Relaxed point defects in Ta3Al2C (P4132)

Each is one defect in a periodic cell, named by the atoms that it adds and removes. Nearby atoms may have rearranged, and its site needn't be the most stable one. Unless it was free, the lattice is the bulk crystal's, which may come from another functional.

One interstitial H atom (Al16C8HTa24), relaxed in r2SCAN with the lattice free:
49
Lattice="-7.0679 -7.0679 -0.0035 0 7.0644 -7.0644 7.0644 -7.0644 0" pbc="T T T"
Ta -0.879 -2.108 -6.695
Ta -0.884 4.982 -6.735
Al 0.489 -6.567 -6.558
Al 0.502 0.51 -6.545
Ta 1.433 -3.85 -6.17
C -2.655 -0.886 -6.177
C 4.405 -0.886 -6.172
Ta 1.444 3.216 -6.172
Al -1.276 -4.806 -5.782
Al -1.279 2.27 -5.788
Ta -3.858 0.885 -5.614
Ta 3.207 0.883 -5.603
Ta -3.219 -2.651 -4.971
Ta 3.837 -2.653 -4.978
Al -5.799 -1.268 -4.797
Al 1.259 -1.271 -4.785
Ta -1.456 -7.383 -4.416
C -4.424 -4.416 -4.407
C 2.637 -4.419 -4.41
Ta -1.453 -0.32 -4.407
Al -0.507 -3.039 -4.009
Al 6.564 -3.033 -4.024
Ta 0.877 -5.623 -3.841
Ta 0.875 1.453 -3.84
Ta -2.659 -4.98 -3.202
Ta 4.403 -4.987 -3.21
Al 3.038 -7.563 -3.03
Al 3.023 -0.493 -3.024
C -0.894 -6.186 -2.638
Ta -4.988 -3.211 -2.642
Ta 2.069 -3.219 -2.644
C -0.894 0.883 -2.642
Al -2.344 -9.4 -2.327
Al -2.271 -2.263 -2.253
Ta 0.352 -7.935 -2.099
Ta 0.312 -0.876 -2.073
Ta -0.327 -11.49 -1.439
Ta -0.328 -4.416 -1.436
Al -4.814 -5.791 -1.259
Al 2.262 -5.797 -1.262
H -1.261 -8.317 -1.244
C 0.87 -9.711 -0.877
Ta -2.116 -6.704 -0.862
Ta 4.974 -6.744 -0.867
C 0.875 -2.651 -0.877
Al -3.047 -4.018 -0.489
Al 4.023 -4.033 -0.483
Ta -4.434 -8.512 -0.309
Ta 2.64 -8.509 -0.311

One interstitial F atom (Al32C16FTa48), relaxed in r2SCAN with the lattice free:
97
Lattice="7.0693 7.071 7.0575 -7.0638 7.0832 -7.0752 -7.0735 7.0654 7.0672" pbc="T T T"
Al -5.777 5.791 -4.832
Ta -6.171 8.5 -3.893
Al -4.014 6.553 -3.067
Ta -4.963 10.916 -2.696
Ta -7.358 9.71 -1.499
Al -4.788 8.321 -1.302
Ta -2.066 7.376 -0.926
C -6.165 11.472 -0.924
Al -10.067 10.133 -0.564
Al -3.021 10.082 -0.525
Ta -11.467 12.69 -0.357
Ta -4.405 5.612 -0.348
Ta -4.417 12.678 -0.336
Ta -0.865 4.971 0.285
Ta -0.853 12.046 0.279
Ta -7.926 12.063 0.279
Al -6.555 7.559 0.464
C -2.63 6.177 0.846
Ta -5.606 10.274 0.845
C -2.628 13.245 0.832
C -9.696 13.245 0.851
Al -1.256 2.232 1.22
Al -1.256 9.333 1.238
Al -8.299 9.356 1.221
Ta -3.835 7.943 1.414
Ta -10.906 15.002 1.419
Ta -3.833 15.014 1.405
Ta -3.21 4.406 2.047
Ta -10.274 11.465 2.043
Ta -3.205 11.489 2.046
Al 1.164 5.598 2.209
Al -5.785 5.796 2.231
Al -5.786 12.866 2.233
Ta -1.426 6.732 2.621
C -4.405 9.721 2.61
Ta -8.5 13.812 2.614
Ta -1.425 13.809 2.602
C -11.483 16.76 2.619
F 2.265 7.044 2.722
C 2.662 9.699 2.665
Al -0.538 3.962 3.025
Al -7.547 11.1 3.006
Al -0.502 11.119 3.003
Ta -6.158 8.508 3.187
Ta 0.756 8.588 3.199
Ta -6.16 15.586 3.173
Ta -2.645 9.153 3.817
Ta -9.703 16.2 3.815
Ta -2.624 16.216 3.793
Al -4.024 6.567 3.999
Al -4.016 13.638 3.991
Al 3.197 6.434 4.184
C -7.915 7.933 4.396
C -0.904 7.945 4.417
Ta -4.965 10.918 4.381
Ta 2.097 10.911 4.381
C -7.928 15.016 4.378
C -0.872 15.006 4.371
Ta -4.961 17.995 4.358
Al -2.266 4.802 4.772
Al -9.317 11.865 4.769
Al -2.259 11.879 4.781
Al -9.254 18.862 4.777
Ta -6.733 13.248 4.945
Ta 0.335 13.251 4.941
Ta 0.293 6.166 4.982
Ta -7.363 9.71 5.595
Ta -0.317 9.731 5.602
Ta -7.36 16.784 5.577
Al -4.776 15.417 5.737
Al -4.788 8.327 5.771
Al 2.266 8.317 5.764
Ta 5.005 7.363 6.143
C -6.165 11.48 6.148
C -6.155 18.549 6.139
Ta -2.083 7.383 6.163
C 0.889 11.488 6.157
Ta -2.072 14.477 6.157
Al -3.029 10.103 6.539
Al 4.046 10.089 6.521
Ta -4.398 12.679 6.725
Ta -0.902 12.061 7.351
Al -6.554 7.536 7.536
Al 0.511 7.555 7.546
Al -6.558 14.63 7.496
Ta -5.603 10.254 7.915
Ta 1.462 10.28 7.907
Ta -5.614 17.366 7.919
C -2.714 13.279 7.995
Al -1.259 9.316 8.305
Ta -3.706 15.239 8.349
Ta -3.181 11.406 9.124
C 2.666 9.706 9.672
Ta -1.432 13.817 9.678
Al -0.463 11.085 10.048
Ta -2.581 16.234 10.886
Ta 0.34 13.235 12.013

One interstitial N atom (Al32C16NTa48), relaxed in r2SCAN with the lattice free:
97
Lattice="7.0908 7.0697 7.0423 -7.0762 7.083 -7.0704 -7.0708 7.055 7.037" pbc="T T T"
Ta -6.158 8.476 -3.957
Al -4.005 6.555 -3.014
C -7.937 7.977 -2.718
Ta -4.994 10.916 -2.71
Ta -7.38 9.718 -1.5
Al -4.796 8.335 -1.311
Ta -2.072 7.388 -0.9
C -6.183 11.486 -0.932
Al -10.106 10.121 -0.528
Al -3.04 10.105 -0.538
Ta -4.434 12.696 -0.359
Ta -4.414 5.619 -0.334
Ta -11.489 12.74 -0.261
Ta -0.882 4.994 0.29
Ta -0.948 12.039 0.281
Ta -7.938 12.053 0.282
Al 0.348 0.527 0.401
Al -6.561 7.567 0.456
Ta -5.615 10.286 0.834
C -2.681 13.272 0.843
C -2.649 6.182 0.859
C -9.715 13.238 0.878
Al -8.328 9.328 1.22
Al -1.271 9.312 1.213
Al -1.278 2.285 1.257
Ta -3.853 7.944 1.414
N -12.358 14.051 1.353
Ta -3.85 15.053 1.401
Ta -10.757 15.216 1.351
Ta -3.234 11.489 2.04
Ta -3.216 4.418 2.07
Ta -10.25 11.42 2.054
Al -5.792 5.807 2.239
Al 1.281 5.81 2.234
Al -5.8 12.879 2.22
Al 1.158 12.673 2.33
Ta -1.442 6.747 2.619
C -4.415 9.717 2.604
Ta -8.515 13.829 2.599
Ta -1.484 13.818 2.619
Al -0.483 4.037 3.007
Al -0.569 11.034 3.003
Al -7.547 11.095 2.988
Ta -6.179 8.517 3.169
Ta 0.894 8.508 3.174
Ta -6.172 15.611 3.172
Ta -2.641 9.147 3.809
Ta -9.702 16.228 3.809
Ta -2.64 16.243 3.802
Al -4.032 6.566 4.017
Al 3.051 6.566 3.996
Al -4.03 13.659 3.98
Ta 2.109 10.928 4.347
C -7.951 7.939 4.371
C -0.871 7.947 4.382
Ta -4.978 10.93 4.364
C -7.948 15.034 4.369
Ta -4.967 18.015 4.409
Al -2.257 4.806 4.782
Al -9.32 11.856 4.759
Al -2.266 11.895 4.755
Ta 0.331 6.182 4.945
Ta -6.74 13.273 4.931
Ta 0.342 13.262 4.927
Ta -7.38 9.71 5.571
Ta -0.289 9.723 5.563
Ta -7.376 16.8 5.572
Al -4.787 8.386 5.723
Al 2.28 8.338 5.756
Al -4.787 15.427 5.75
Ta 4.983 7.378 6.141
C -6.189 11.51 6.112
C 0.921 11.486 6.122
Ta -2.056 14.459 6.109
Ta -2.066 7.402 6.151
C -6.191 18.602 6.176
Al -2.992 10.131 6.508
Al 4.052 10.105 6.522
Ta -4.407 12.708 6.684
Ta -0.837 12.061 7.325
Al 0.522 7.56 7.521
Al -6.555 14.631 7.502
Ta -5.596 10.35 7.871
Ta 1.471 10.286 7.904
C -2.619 13.249 7.874
Ta -5.599 17.346 7.887
Al -1.191 9.366 8.279
Ta -3.828 14.999 8.458
Ta -3.191 11.49 9.077
Ta -1.421 13.819 9.648
C -4.414 9.725 9.659
C 2.661 9.739 9.688
C -4.4 16.748 9.652
Al -0.467 11.111 10.061
Ta -2.615 16.211 10.854
Al -2.262 11.856 11.806
Ta 0.334 13.249 12

One interstitial O atom (Al32C16OTa48), relaxed in r2SCAN with the lattice free:
97
Lattice="-7.059 -7.071 -7.072 -7.0642 -7.0689 7.0751 -7.0682 7.0781 -7.0699" pbc="T T T"
Al -12.864 -1.261 -11.88
Al -11.099 -0.5 -10.117
Ta -12.042 -3.208 -9.715
Al -16.396 -2.266 -9.337
Ta -13.817 -0.887 -9.157
Ta -14.439 -4.413 -8.528
Al -11.882 -5.778 -8.315
Al -11.873 1.246 -8.329
Ta -9.15 0.315 -7.97
C -13.253 -2.639 -7.945
Al -17.159 -4.052 -7.59
Al -10.09 -4.03 -7.577
Al -10.106 3.027 -7.563
Ta -11.478 -1.445 -7.4
Ta -7.923 -2.084 -6.757
Ta -7.942 4.988 -6.756
Ta -15.046 -2.101 -6.75
Al -20.699 -6.583 -6.584
Al -13.631 -6.582 -6.561
Al -13.648 0.488 -6.572
Ta -12.674 -3.849 -6.197
C -9.696 -0.888 -6.198
Al -15.384 -4.826 -5.816
Al -8.328 -4.81 -5.812
Al -8.341 2.276 -5.801
Ta -17.978 -6.193 -5.621
Ta -10.905 -6.19 -5.622
Ta -10.909 0.869 -5.623
Ta -10.28 -2.65 -4.995
Al -5.911 -1.175 -4.941
Al -12.86 -8.352 -4.804
Al -12.863 -1.274 -4.81
Ta -15.577 -7.394 -4.422
Ta -8.513 -7.399 -4.417
C -11.474 -4.422 -4.428
C -4.477 -4.435 -4.442
Ta -8.517 -0.322 -4.406
C -11.475 2.642 -4.427
C -4.433 2.679 -4.409
Al -14.621 -3.042 -4.05
Al -7.585 -3.039 -4.032
Al -7.57 4.041 -4.032
Ta -13.236 -5.627 -3.863
Ta -6.188 -5.622 -3.858
O -4.571 -1.782 -3.939
Ta -6.188 1.457 -3.86
Ta -16.798 -4.998 -3.203
Ta -9.709 -4.994 -3.226
Ta -9.716 2.086 -3.22
Al -11.091 -7.581 -3.046
Al -11.101 -0.502 -3.043
Al -4.014 -0.362 -2.977
Ta -12.047 -10.297 -2.677
C -15.015 -6.181 -2.668
Ta -12.046 -3.219 -2.667
C -7.952 0.896 -2.654
C -7.959 -6.2 -2.646
Ta -4.97 -3.275 -2.554
Al -16.392 -9.331 -2.271
Al -9.345 -2.272 -2.269
Al -16.347 -2.274 -2.246
Ta -13.811 -7.952 -2.1
Ta -13.811 -0.886 -2.092
Ta -6.795 -0.873 -2.031
Ta -14.452 -11.505 -1.469
Ta -14.449 -4.422 -1.463
Ta -7.398 -4.434 -1.451
Al -11.851 -5.802 -1.298
Al -11.874 1.26 -1.28
C -13.25 -9.723 -0.923
Ta -9.155 -6.768 -0.861
C -13.246 -2.654 -0.897
C -6.2 -2.666 -0.865
Ta -9.151 0.304 -0.891
Ta -2.093 0.305 -0.907
Al -10.104 -4.033 -0.504
Ta -11.477 -8.536 -0.331
Ta -11.485 -1.45 -0.325
Ta -4.42 -1.452 -0.318
Ta -7.954 -2.096 0.327
Al -13.637 -6.517 0.447
Ta -12.691 -10.966 0.805
Ta -5.617 -3.867 0.888
Ta -12.689 -3.835 0.879
C -9.714 -0.886 0.871
C -2.643 -0.888 0.878
C -9.802 -7.97 0.958
Al -8.337 -4.812 1.265
Ta -10.916 -6.1 1.414
Ta -10.232 -9.903 2.006
Ta -3.214 -2.657 2.08
Ta -10.293 -2.636 2.084
Ta -8.515 -7.383 2.634
Al -7.57 -3.044 3.032
Ta -6.176 -5.636 3.207
Ta -9.718 -4.98 3.842
C -7.945 -6.198 4.404

One interstitial P atom (Al32C16PTa48), relaxed in r2SCAN with the lattice free:
97
Lattice="7.0709 7.1133 7.0799 -7.0497 7.0956 -7.0833 -7.0572 7.0922 7.0874" pbc="T T T"
Ta -6.133 8.538 -3.867
Al -4.043 6.517 -3.077
Ta -4.939 10.925 -2.646
Al -9.325 11.893 -2.287
P -2.396 10.996 -2.121
Ta -7.37 9.754 -1.484
Al -4.799 8.295 -1.316
Ta -2.079 7.344 -0.878
C -6.154 11.529 -0.902
Al -3.029 3.076 -0.501
Ta -4.381 12.749 -0.359
Ta -4.407 5.611 -0.334
Ta -11.469 12.706 -0.343
Al -3.112 9.95 -0.243
Ta -0.863 4.983 0.298
Ta -7.942 12.069 0.288
Ta -0.901 12.102 0.258
Al -6.546 7.599 0.449
Al 0.502 0.507 0.503
C -2.648 6.164 0.886
Ta -5.61 10.318 0.865
C -9.706 13.278 0.857
C -2.668 13.28 0.9
Al -8.328 9.387 1.214
Al -1.256 2.295 1.296
Al -1.212 9.335 1.302
Ta -10.915 15.029 1.4
Ta -3.852 7.937 1.469
Ta -3.875 15.078 1.465
Ta -3.225 4.418 2.088
Ta -10.278 11.496 2.057
Ta -3.21 11.521 2.084
Al 1.208 5.785 2.191
Al -5.787 12.896 2.239
Al 1.254 12.905 2.225
Al -5.781 5.83 2.256
Ta -1.454 6.755 2.647
Ta -8.492 13.807 2.604
Ta -1.442 13.879 2.63
C -4.412 9.724 2.656
C -4.419 16.855 2.651
Al -0.499 4.033 3.045
Al -7.559 11.11 3.015
Al -0.5 11.152 3.021
Ta -6.203 8.552 3.198
Ta 0.872 8.557 3.196
Ta -6.196 15.639 3.197
Ta -9.748 16.072 3.765
Al 2.771 6.683 3.927
Ta -2.63 9.18 3.854
Ta -2.636 16.293 3.854
Al -4.009 6.582 4.032
Al -4.024 13.685 4.026
C -0.875 7.968 4.417
Ta -4.966 10.95 4.402
Ta 2.08 10.958 4.398
C -7.958 15.002 4.398
C -0.856 15.085 4.395
Ta -5.006 18.053 4.416
Al -9.318 11.87 4.783
Al -2.263 11.91 4.792
Ta 0.302 6.19 4.98
Ta -6.735 13.271 4.96
Ta 0.329 13.294 4.953
Ta -7.368 9.719 5.606
Ta -0.316 9.752 5.616
Ta -7.393 16.748 5.624
Al -4.786 8.365 5.792
Al 2.283 8.399 5.822
Al -4.793 15.462 5.774
C -6.234 18.64 6.136
Ta -2.08 7.394 6.179
C -6.182 11.503 6.162
C 0.889 11.532 6.173
Ta -2.067 14.508 6.164
Ta 5.033 7.592 6.459
Al -3.04 17.24 6.545
Al -3.025 10.131 6.568
Ta -4.422 12.724 6.737
Ta -0.883 12.074 7.352
Al -6.552 14.676 7.542
Al 0.497 7.584 7.56
Ta -5.593 10.315 7.941
C -2.693 13.285 7.896
Ta -5.624 17.416 7.918
Ta 1.441 10.33 7.952
Al -1.262 9.367 8.351
Ta -3.858 15.107 8.486
Ta -3.205 11.576 9.197
Ta -1.366 13.991 9.431
C -4.386 9.765 9.684
C -4.425 16.862 9.704
Al -0.514 11.207 10.107
Ta -2.641 16.267 10.904
C -0.996 14.986 11.483
Al -2.088 13.079 11.653
Ta 0.418 13.431 12.104

One interstitial B atom (Al32BC16Ta48), relaxed in r2SCAN with the lattice free:
97
Lattice="-7.0588 -7.0711 -7.0975 -7.0711 -7.0588 7.0975 -7.053 7.053 -7.0853" pbc="T T T"
Al -12.825 -1.262 -11.917
Al -14.591 -3.02 -11.127
Al -11.071 -0.501 -10.149
Ta -11.983 -3.177 -9.753
Al -16.361 -2.26 -9.361
Ta -13.785 -0.882 -9.177
Ta -14.407 -4.401 -8.551
Al -18.909 -5.785 -8.368
Al -11.826 -5.785 -8.38
Al -11.841 1.263 -8.336
C -13.208 -2.649 -7.979
Ta -9.128 0.351 -7.784
Al -17.129 -4.025 -7.593
Al -10.068 -4.019 -7.59
Al -10.074 3.046 -7.573
Ta -11.477 -1.447 -7.365
Ta -14.984 -2.077 -6.768
Ta -7.914 5 -6.76
Ta -7.92 -2.086 -6.742
Al -13.584 -6.556 -6.625
Al -13.608 0.496 -6.579
C -9.691 -7.938 -6.211
Ta -12.653 -3.84 -6.202
C -9.725 -0.903 -6.126
Al -15.365 -4.797 -5.821
Al -8.305 -4.794 -5.817
Al -8.303 2.293 -5.784
Ta -17.963 -6.173 -5.667
Ta -10.877 -6.167 -5.649
Ta -10.929 0.891 -5.581
Ta -10.251 -2.659 -4.978
Al -12.831 -8.327 -4.836
Al -12.852 -1.266 -4.8
Al -5.772 -1.252 -4.816
Ta -15.526 -7.381 -4.625
Ta -8.491 -7.373 -4.438
C -11.453 -4.408 -4.43
Ta -8.488 -0.301 -4.419
Al -14.615 -3.045 -4.032
Al -7.532 -3.032 -4.042
Ta -13.178 -5.613 -3.897
Ta -6.125 -5.62 -3.857
Ta -6.149 1.47 -3.858
Ta -16.831 -4.99 -3.224
Ta -9.701 -4.985 -3.22
Ta -9.689 2.101 -3.211
Al -11.084 -7.559 -3.048
Al -11.078 -0.488 -3.029
Al -4.007 -0.484 -3.048
Ta -12.026 -10.265 -2.658
C -16.06 -7.242 -2.656
C -7.923 -6.173 -2.675
B -14.967 -6.148 -2.656
Ta -12.028 -3.21 -2.656
Ta -4.959 -3.202 -2.666
C -7.918 0.9 -2.656
Al -16.378 -9.324 -2.26
Al -16.377 -2.266 -2.264
Al -9.306 -2.26 -2.283
Ta -13.809 -8.013 -2.088
Ta -13.803 -0.883 -2.091
Ta -6.717 -0.871 -2.101
Ta -14.444 -11.431 -1.467
Ta -7.358 -4.414 -1.461
Ta -14.431 -4.36 -1.414
Al -11.863 -5.797 -1.28
C -13.213 -9.701 -0.859
Ta -9.131 -6.738 -0.896
C -13.226 -2.635 -0.881
C -6.149 -2.644 -0.898
Ta -9.119 0.331 -0.893
Ta -2.067 0.333 -0.886
Al -10.084 -4.034 -0.512
Ta -11.453 -8.496 -0.317
Ta -11.477 -1.433 -0.333
Ta -4.386 -1.438 -0.328
Ta -7.927 -2.111 0.269
Al -13.618 -13.611 0.493
Al -13.615 -6.547 0.509
C -9.721 -0.906 0.814
Ta -12.666 -10.9 0.887
C -9.691 -7.926 0.887
Ta -12.658 -3.835 0.891
Ta -5.602 -3.837 0.887
Al -8.322 -4.79 1.267
Ta -10.895 -6.166 1.456
Ta -10.261 -9.688 2.09
Ta -10.265 -2.659 2.053
Ta -3.203 -2.621 2.102
C -11.466 -11.448 2.633
Ta -8.503 -7.366 2.67
C -11.467 -4.39 2.668
C -4.409 -4.383 2.672
Al -7.555 -3.023 3.024
Ta -6.179 -5.592 3.234
Ta -9.7 -4.966 3.865
C -7.938 -6.158 4.448

One interstitial S atom (Al32C16STa48), relaxed in r2SCAN with the lattice free:
97
Lattice="-7.0633 -7.0881 -7.0535 -7.0852 -7.103 7.0904 -7.0986 7.1383 -7.0685" pbc="T T T"
Al -12.846 -1.23 -11.849
C -11.5 2.661 -11.447
Al -14.622 -2.997 -11.072
Al -11.07 -0.489 -10.074
Ta -12.036 -3.22 -9.721
Al -16.396 -2.277 -9.321
Ta -13.79 -0.861 -9.151
Ta -14.431 -4.457 -8.497
Al -11.876 1.289 -8.318
C -13.226 -2.675 -7.976
Ta -9.167 0.34 -7.935
Al -10.091 -4.043 -7.559
Al -10.144 3.088 -7.574
Al -17.121 -4.119 -7.538
Ta -11.498 -1.443 -7.358
Ta -14.906 -2.133 -6.769
Ta -7.982 -2.104 -6.714
Ta -7.974 5.056 -6.74
Al -20.72 -6.565 -6.517
Al -13.612 -6.603 -6.534
Al -13.65 0.521 -6.549
Al -6.804 0.688 -6.449
Ta -12.659 -3.87 -6.166
C -9.737 -0.869 -6.166
C -16.756 -7.961 -6.122
Al -15.371 -4.835 -5.754
Al -8.324 -4.835 -5.786
Al -8.433 2.403 -5.77
Ta -17.965 -6.199 -5.572
Ta -10.908 -6.211 -5.605
Ta -10.941 0.907 -5.605
Ta -10.277 -2.655 -4.961
Al -12.871 -1.25 -4.777
Al -5.816 -1.29 -4.78
Al -12.86 -8.36 -4.736
Ta -8.497 -7.42 -4.405
C -11.481 -4.425 -4.401
Ta -8.516 -0.31 -4.413
C -11.495 2.675 -4.406
Ta -15.56 -7.407 -4.335
Al -7.56 -3.055 -4.011
Al -14.628 -3.036 -3.999
Ta -6.137 -5.664 -3.832
Ta -13.252 -5.622 -3.82
Ta -6.187 1.468 -3.842
Ta -16.793 -5.012 -3.157
Ta -9.708 -4.994 -3.218
Ta -9.72 2.096 -3.211
Al -11.04 -7.604 -3.03
Al -11.101 -0.478 -3.013
Al -4.018 -0.512 -3.042
C -7.872 -6.188 -2.677
Ta -12.033 -10.349 -2.635
C -14.991 -6.172 -2.571
Ta -12.067 -3.171 -2.646
Ta -4.97 -3.245 -2.623
C -7.95 0.877 -2.644
Al -9.331 -2.256 -2.257
Al -16.39 -9.358 -2.215
Al -16.429 -2.25 -2.227
Ta -6.741 -0.892 -2.063
Ta -13.821 -0.849 -2.032
Ta -13.716 -7.869 -1.861
Ta -14.465 -11.527 -1.385
Al -11.86 -5.581 -1.391
Ta -7.37 -4.434 -1.433
Ta -14.496 -4.348 -1.417
Al -4.788 1.262 -1.27
Al -11.882 1.28 -1.24
Ta -9.084 -6.761 -1.048
C -6.18 -2.666 -0.864
C -13.259 -2.599 -0.85
Ta -9.143 0.318 -0.866
Ta -2.07 0.308 -0.879
C -13.269 -9.79 -0.84
Al -10.071 -4 -0.479
Ta -11.358 -8.846 -0.35
C -12.368 -7.103 -0.296
Ta -4.422 -1.46 -0.302
Ta -11.462 -1.425 -0.292
Ta -7.938 -2.091 0.349
Ta -12.681 -11.005 0.936
Ta -5.609 -3.879 0.906
Ta -12.727 -3.761 0.928
C -2.649 -0.895 0.889
S -9.656 -7.927 0.977
Ta -11.145 -6.1 1.295
Al -8.342 -4.844 1.291
Ta -10.275 -2.668 2.11
Ta -3.211 -2.673 2.096
Ta -10.243 -9.942 2.175
C -11.5 -4.432 2.659
Ta -8.441 -7.432 2.876
Al -7.562 -3.062 3.062
Ta -6.167 -5.656 3.245
Ta -9.729 -5.002 3.876
C -7.914 -6.162 4.496

One interstitial Cl atom (Al32C16ClTa48), relaxed in r2SCAN with the lattice free:
97
Lattice="-7.1221 -7.0796 -7.0944 -7.0899 -7.0872 7.0697 -7.0921 7.0818 7.0621" pbc="T T T"
Ta -8.628 -7.429 -4.449
Ta -6.552 -5.465 -4.044
Ta -9.79 -4.996 -3.265
Ta -5.026 -3.217 -2.681
C -8.048 -6.194 -2.629
Al -9.47 -9.406 -2.299
Ta -7.469 -4.34 -1.474
Al -11.922 -5.813 -1.301
Ta -9.206 -6.771 -0.903
C -6.212 -2.622 -0.899
Al -10.17 -4.037 -0.535
Ta -11.553 -1.449 -0.351
Ta -11.561 -8.541 -0.343
Ta -4.439 -1.435 -0.346
Ta -8.007 -2.08 0.29
Al -13.73 -13.655 0.443
Al -13.688 -6.591 0.465
Ta -12.746 -3.862 0.836
C -9.778 -0.875 0.846
Ta -12.775 -10.948 0.864
C -9.783 -7.989 0.868
Ta -5.643 -3.844 0.874
C -2.666 -0.869 0.856
Al -15.452 -4.829 1.249
Al -8.38 -4.816 1.232
Ta -10.981 -6.21 1.423
Ta -10.966 0.905 1.426
Ta -3.883 0.886 1.423
Ta -10.332 -2.662 2.046
Ta -10.356 -9.785 2.064
Ta -3.234 -2.646 2.07
Al -12.931 -8.362 2.235
Al -12.949 -1.28 2.208
Al -5.809 -1.265 2.243
Ta -15.659 -7.408 2.614
Ta -8.568 -7.404 2.624
C -11.542 -4.431 2.611
Ta -8.507 -0.303 2.592
C -11.587 2.55 2.726
Al -14.751 -10.085 2.989
Al -14.736 -3.058 3.001
Al -7.576 -3.047 2.984
Ta -13.313 -5.635 3.185
Ta -6.208 -5.635 3.204
Ta -6.184 1.45 3.207
Ta -16.885 -5.007 3.814
Ta -9.764 -5.011 3.815
Ta -9.671 2.116 3.838
Al -10.764 -0.711 3.926
Al -11.166 -7.585 3.998
Al -4.056 -0.498 4.024
C -15.101 -6.201 4.377
C -7.983 -6.198 4.388
Ta -12.093 -3.243 4.389
Ta -4.996 -3.225 4.395
C -7.943 0.865 4.407
Ta -5.001 3.864 4.403
Cl -12.456 0.422 4.592
Al -9.362 -9.308 4.733
Al -16.494 -9.349 4.775
Al -9.267 -2.389 4.838
Ta -13.885 -7.956 4.956
Ta -14.112 -1.145 4.953
Ta -6.755 -0.9 4.96
Ta -14.531 -4.428 5.578
Ta -7.403 -4.43 5.585
Ta -7.374 2.657 5.604
Al -19.034 -5.818 5.763
Al -11.939 -5.826 5.769
Ta -16.306 -6.764 6.148
Ta -9.201 -6.764 6.14
Al -11.637 1.576 6.143
C -13.298 -2.7 6.198
C -6.188 -2.676 6.166
Ta -9.137 0.317 6.19
C -6.201 4.438 6.169
Al -17.273 -4.067 6.562
Al -10.174 -4.077 6.551
Al -9.955 3.205 6.574
Ta -11.498 -1.513 6.758
Ta -15.119 -2.113 7.391
Ta -7.955 -2.089 7.361
Ta -7.971 5.015 7.368
Al -13.698 -6.581 7.541
Al -13.694 0.487 7.565
Ta -12.748 -3.873 7.938
C -9.727 -0.904 7.928
Al -15.479 -4.821 8.311
Al -8.422 -4.791 8.274
Ta -10.951 0.832 8.553
Ta -10.347 -2.645 9.126
Al -12.924 -1.274 9.332
C -11.527 -4.417 9.697
C -11.521 2.646 9.691
Al -14.682 -3.054 10.081
Al -11.143 -0.513 11.1
Ta -13.866 -0.879 12.034
